Relaxed structures: In0.5625Al0.4375P/Al0.25Ga0.75As0.8125P0.1875 on GaAs(001)

Each layer is strained to the substrate's lattice, and an alloy is one quasirandom cell.

A superlattice of the two layers (Al18As19Ga17In13P29), relaxed in r2SCAN:
96
Lattice="7.9917 0 0 0 7.9917 0 0 0 33.9542" pbc="T T T"
In 7.971 3.972 0.721
In 7.956 0.021 0.761
Al 4.017 4.006 0.77
In 4.03 7.979 0.796
P 2.085 4.083 2.127
P 5.908 3.988 2.212
P 1.986 7.908 2.28
P 6.004 0.013 2.384
In 2.012 2.05 3.645
Al 5.98 2.052 3.622
Al 2.003 5.944 3.586
Al 5.988 5.945 3.592
P 3.997 5.888 4.909
P 7.989 5.876 4.903
P 7.874 2.107 5.034
P 4.115 2.099 5.056
Al 4.028 4.037 6.398
Al 7.958 4.032 6.4
In 4.032 7.948 6.397
In 7.949 7.95 6.403
P 2 4.005 7.658
P 5.99 4.117 7.777
P 2.006 0.004 7.868
P 5.977 7.887 7.988
In 2.021 2.068 9.303
In 5.974 2.063 9.305
In 2.019 5.936 9.307
Al 5.976 5.941 9.306
P 7.882 5.965 10.681
P 0.002 2.015 10.803
P 4.11 5.867 10.769
P 3.997 2.117 10.889
In 7.953 7.946 12.25
In 4.027 7.952 12.235
Al 4.031 4.031 12.273
In 7.951 4.032 12.291
P 2.101 4.124 13.647
P 2 7.872 13.735
P 5.883 4.002 13.776
P 5.983 7.988 13.842
In 2.017 2.028 15.078
Al 5.971 2.012 15.108
Al 2.022 5.97 15.122
Al 5.968 5.982 15.122
P 7.985 5.969 16.42
P 4.089 2.003 16.535
P 7.893 2.018 16.492
P 4.002 5.988 16.483
Al 7.979 7.975 17.74
Ga 4.055 4 17.837
Al 7.935 4.012 17.798
Ga 4.009 7.988 17.811
As 1.974 0.012 19.183
As 1.985 3.984 19.17
P 6.009 4.003 19.202
As 6.017 7.979 19.197
Al 1.95 2.014 20.615
Ga 6.039 2.042 20.569
Ga 5.999 5.945 20.562
Ga 1.993 5.979 20.575
As 4.008 2.012 21.962
P 7.977 2.016 21.972
As 4.004 5.98 21.975
As 7.984 5.981 21.985
Al 7.983 0.049 23.323
Ga 4.005 0.004 23.361
Ga 4.043 3.991 23.403
Ga 7.95 3.953 23.372
As 1.989 0.007 24.755
As 6.004 0.004 24.755
As 1.993 3.988 24.758
P 6.003 3.988 24.756
Ga 5.996 2.041 26.129
Ga 6.002 5.947 26.12
Ga 1.997 2.005 26.177
Ga 1.991 5.986 26.17
As 4.011 2.014 27.557
As 7.977 2.007 27.574
As 4.013 5.976 27.563
As 7.974 5.981 27.576
Ga 4.007 0.008 28.953
Ga 4.04 3.986 29.003
Al 7.952 3.993 29.001
Al 7.984 7.991 28.972
As 2.012 0.014 30.378
As 5.982 0.014 30.384
As 1.997 3.979 30.374
P 5.998 3.979 30.364
Ga 5.971 5.939 31.709
Al 1.977 2.004 31.825
Ga 6.013 2.049 31.784
Ga 2.027 5.985 31.768
P 7.982 1.989 33.116
As 7.97 6.001 33.084
As 4.003 2.091 33.218
As 4.025 5.898 33.187
